Relaxed structures: Im-3m Mo(110) on Cmc21 Gd3GaO6(110)

11 cells of Mo(110) on 2 of Gd3GaO6(110), with [3-3-1] along [1-10]; the film is strained by +4.4% and −3.4% in the plane and −0.3% along its normal. The learned potential PET-MAD placed the film on the substrate, for up to three pairs of terminations. DFT then relaxed up to 6 Å on each side of the interface, with the rest of the substrate held and the rest of the film rigid, and the same atoms of each slab alone.

The interface (Ga12Gd36Mo66O72), relaxed in r2SCAN+rVV10:
186
Lattice="0 7.1407 0 -10.8969 0 0 0 0 46.08" pbc="T T F"
O -9.717 6.855 6.7
O -4.268 6.855 6.7
O -9.593 2.862 6.951
O -4.144 2.862 6.951
Gd -10.438 4.82 6.978
Gd -4.989 4.82 6.978
Ga -10.406 1.279 7.431
Ga -4.958 1.279 7.431
O -6.751 1.398 7.75
O -1.303 1.398 7.75
O -6.684 4.799 8.221
O -1.236 4.799 8.221
Gd -7.948 6.745 8.326
Gd -2.499 6.745 8.326
O -9.342 4.996 8.786
O -3.894 4.996 8.786
Gd -8.13 3.044 8.856
Gd -2.681 3.044 8.856
O -9.433 1.11 9.102
O -3.984 1.11 9.102
O -6.743 6.877 10.207
O -1.294 6.877 10.207
Gd -10.889 4.856 10.388
Gd -5.44 4.856 10.388
O -6.676 2.964 10.591
O -1.228 2.964 10.591
O -9.405 3.222 10.878
O -3.957 3.222 10.878
Gd -10.637 1.367 10.989
Gd -5.189 1.367 10.989
O -9.585 6.468 11.599
O -4.137 6.468 11.599
Ga -7.759 6.652 11.737
Ga -2.311 6.652 11.737
O -6.8 5.167 12.347
O -1.352 5.167 12.347
Gd -7.929 3.183 12.468
Gd -2.481 3.183 12.468
O -7.005 0.855 12.808
O -1.556 0.855 12.808
O -9.729 1.53 13.347
O -4.281 1.53 13.347
Gd -10.653 6.341 13.686
Gd -5.205 6.341 13.686
O -9.524 4.358 13.807
O -4.076 4.358 13.807
Ga -10.483 2.873 14.418
Ga -5.035 2.873 14.418
O -6.854 3.081 14.585
O -1.406 3.081 14.585
Gd -7.929 1.04 15.154
Gd -2.481 1.04 15.154
O -6.688 6.309 15.337
O -1.239 6.309 15.337
O -9.412 6.579 15.553
O -3.963 6.579 15.553
Gd -8.181 4.657 15.842
Gd -2.732 4.657 15.842
O -9.524 2.607 16.002
O -4.076 2.607 16.002
O -6.8 1.363 17.115
O -1.352 1.363 17.115
Gd -5.457 6.453 17.275
Gd -0.008 6.453 17.275
O -6.688 4.531 17.564
O -1.239 4.531 17.564
O -9.412 4.802 17.78
O -3.963 4.802 17.78
Gd -10.653 2.929 17.963
Gd -5.205 2.929 17.963
O -9.578 0.888 18.532
O -4.13 0.888 18.532
Ga -7.759 1.097 18.699
Ga -2.311 1.097 18.699
O -6.8 6.752 19.31
O -1.352 6.752 19.31
Gd -7.929 4.769 19.431
Gd -2.481 4.769 19.431
O -7.005 2.44 19.771
O -1.556 2.44 19.771
O -9.729 3.115 20.309
O -4.281 3.115 20.309
Gd -10.653 0.786 20.649
Gd -5.205 0.786 20.649
O -9.524 5.944 20.77
O -4.076 5.944 20.77
Ga -10.488 4.454 21.368
Ga -5.024 4.454 21.364
O -6.839 4.649 21.561
O -1.405 4.654 21.557
Gd -2.47 2.623 22.155
Gd -7.928 2.658 22.228
O -6.684 0.809 22.321
O -1.218 0.772 22.294
O -9.395 1.002 22.503
O -3.96 1.029 22.505
Gd -8.165 6.232 22.756
Gd -2.728 6.263 22.755
O -4.047 4.199 22.929
O -9.584 4.171 22.966
Gd -10.766 0.884 24.21
O -1.337 2.788 24.237
Gd -5.464 0.951 24.277
O -6.906 2.975 24.285
O -6.637 6.101 24.392
O -1.163 6.131 24.458
O -9.356 6.29 24.724
O -3.969 6.369 24.704
Gd -5.238 4.428 24.86
Gd -10.624 4.394 24.986
O -4.153 2.502 25.335
O -9.591 2.371 25.429
Ga -2.432 2.738 25.731
Ga -7.873 2.77 26.057
Gd -7.771 6.35 26.224
Gd -2.437 6.405 26.19
O -6.764 1.167 26.296
O -1.789 4.229 26.663
O -1.964 1.373 26.992
O -5.886 4.891 27.128
Mo -6.553 1.478 28.396
Mo -7.566 4.08 28.447
Mo -0.618 0.261 28.642
Mo -9.56 2.283 28.572
Mo -1.609 2.92 28.575
Mo -4.7 3.536 28.585
Mo -5.502 6.253 28.639
Mo -3.596 0.971 28.68
Mo -10.508 4.869 28.692
Mo -2.567 5.36 28.814
Mo -8.642 6.809 28.831
Mo -8.06 1.967 30.728
Mo -6.064 3.833 30.712
Mo -10.037 0.006 30.825
Mo -2.115 0.643 30.786
Mo -5.095 1.293 30.794
Mo -0.118 2.569 30.755
Mo -3.092 3.181 30.777
Mo -9.041 4.499 30.758
Mo -1.1 5.159 30.833
Mo -4.101 5.796 30.79
Mo -7.042 6.462 30.774
Mo -0.631 0.313 33.004
Mo -3.605 0.943 32.992
Mo -6.563 1.613 32.971
Mo -9.528 2.262 32.99
Mo -1.62 2.892 32.983
Mo -4.596 3.545 32.997
Mo -7.555 4.193 32.981
Mo -10.512 4.841 33.004
Mo -2.6 5.489 33.012
Mo -5.582 6.13 32.981
Mo -8.545 6.802 33.004
Mo -2.107 0.627 35.202
Mo -5.079 1.276 35.202
Mo -8.051 1.925 35.202
Mo -0.126 2.574 35.202
Mo -3.098 3.223 35.202
Mo -6.07 3.873 35.202
Mo -9.041 4.522 35.202
Mo -1.117 5.171 35.202
Mo -4.088 5.82 35.202
Mo -7.06 6.469 35.202
Mo -10.032 7.118 35.202
Mo -0.624 0.303 37.434
Mo -3.596 0.952 37.434
Mo -6.568 1.602 37.434
Mo -9.54 2.251 37.434
Mo -1.615 2.9 37.434
Mo -4.587 3.549 37.434
Mo -7.559 4.198 37.434
Mo -10.53 4.847 37.434
Mo -2.606 5.497 37.434
Mo -5.577 6.146 37.434
Mo -8.549 6.795 37.434
Mo -2.111 0.628 39.528
Mo -5.083 1.277 39.528
Mo -8.055 1.926 39.528
Mo -0.13 2.575 39.528
Mo -3.102 3.224 39.528
Mo -6.074 3.873 39.528
Mo -9.046 4.523 39.528
Mo -1.121 5.172 39.528
Mo -4.093 5.821 39.528
Mo -7.064 6.47 39.528
Mo -10.036 7.119 39.528

The strained slab of Im-3m Mo(110) alone (Mo66), relaxed in r2SCAN+rVV10:
66
Lattice="0 7.1407 0 -10.8969 0 0 0 0 24" pbc="T T F"
Mo -0.648 0.271 6.552
Mo -3.62 0.92 6.552
Mo -6.592 1.569 6.552
Mo -9.564 2.219 6.552
Mo -1.639 2.868 6.552
Mo -4.611 3.517 6.552
Mo -7.582 4.166 6.552
Mo -10.555 4.815 6.552
Mo -2.63 5.464 6.552
Mo -5.601 6.113 6.552
Mo -8.573 6.762 6.553
Mo -2.134 0.595 8.657
Mo -5.106 1.244 8.657
Mo -8.078 1.893 8.657
Mo -0.153 2.543 8.657
Mo -3.125 3.192 8.657
Mo -6.097 3.841 8.657
Mo -9.069 4.49 8.657
Mo -1.144 5.139 8.657
Mo -4.116 5.788 8.657
Mo -7.088 6.438 8.657
Mo -10.059 7.087 8.657
Mo -0.648 0.272 10.873
Mo -3.62 0.921 10.873
Mo -6.592 1.57 10.873
Mo -9.564 2.219 10.873
Mo -1.639 2.868 10.873
Mo -4.611 3.518 10.873
Mo -7.583 4.167 10.873
Mo -10.555 4.816 10.873
Mo -2.63 5.465 10.873
Mo -5.601 6.114 10.873
Mo -8.573 6.763 10.873
Mo -2.135 0.596 13.093
Mo -5.107 1.245 13.093
Mo -8.079 1.894 13.093
Mo -0.153 2.543 13.093
Mo -3.125 3.192 13.093
Mo -6.097 3.841 13.093
Mo -9.069 4.491 13.093
Mo -1.144 5.14 13.093
Mo -4.116 5.789 13.093
Mo -7.088 6.438 13.093
Mo -10.06 7.087 13.093
Mo -0.652 0.272 15.325
Mo -3.624 0.921 15.325
Mo -6.596 1.571 15.325
Mo -9.567 2.22 15.325
Mo -1.642 2.869 15.325
Mo -4.614 3.518 15.325
Mo -7.586 4.167 15.325
Mo -10.558 4.816 15.325
Mo -2.633 5.465 15.325
Mo -5.605 6.115 15.325
Mo -8.577 6.764 15.325
Mo -2.139 0.597 17.418
Mo -5.111 1.246 17.418
Mo -8.083 1.895 17.418
Mo -0.158 2.544 17.418
Mo -3.13 3.193 17.418
Mo -6.101 3.842 17.418
Mo -9.073 4.492 17.418
Mo -1.148 5.141 17.418
Mo -4.12 5.79 17.418
Mo -7.092 6.439 17.418
Mo -10.064 7.088 17.418
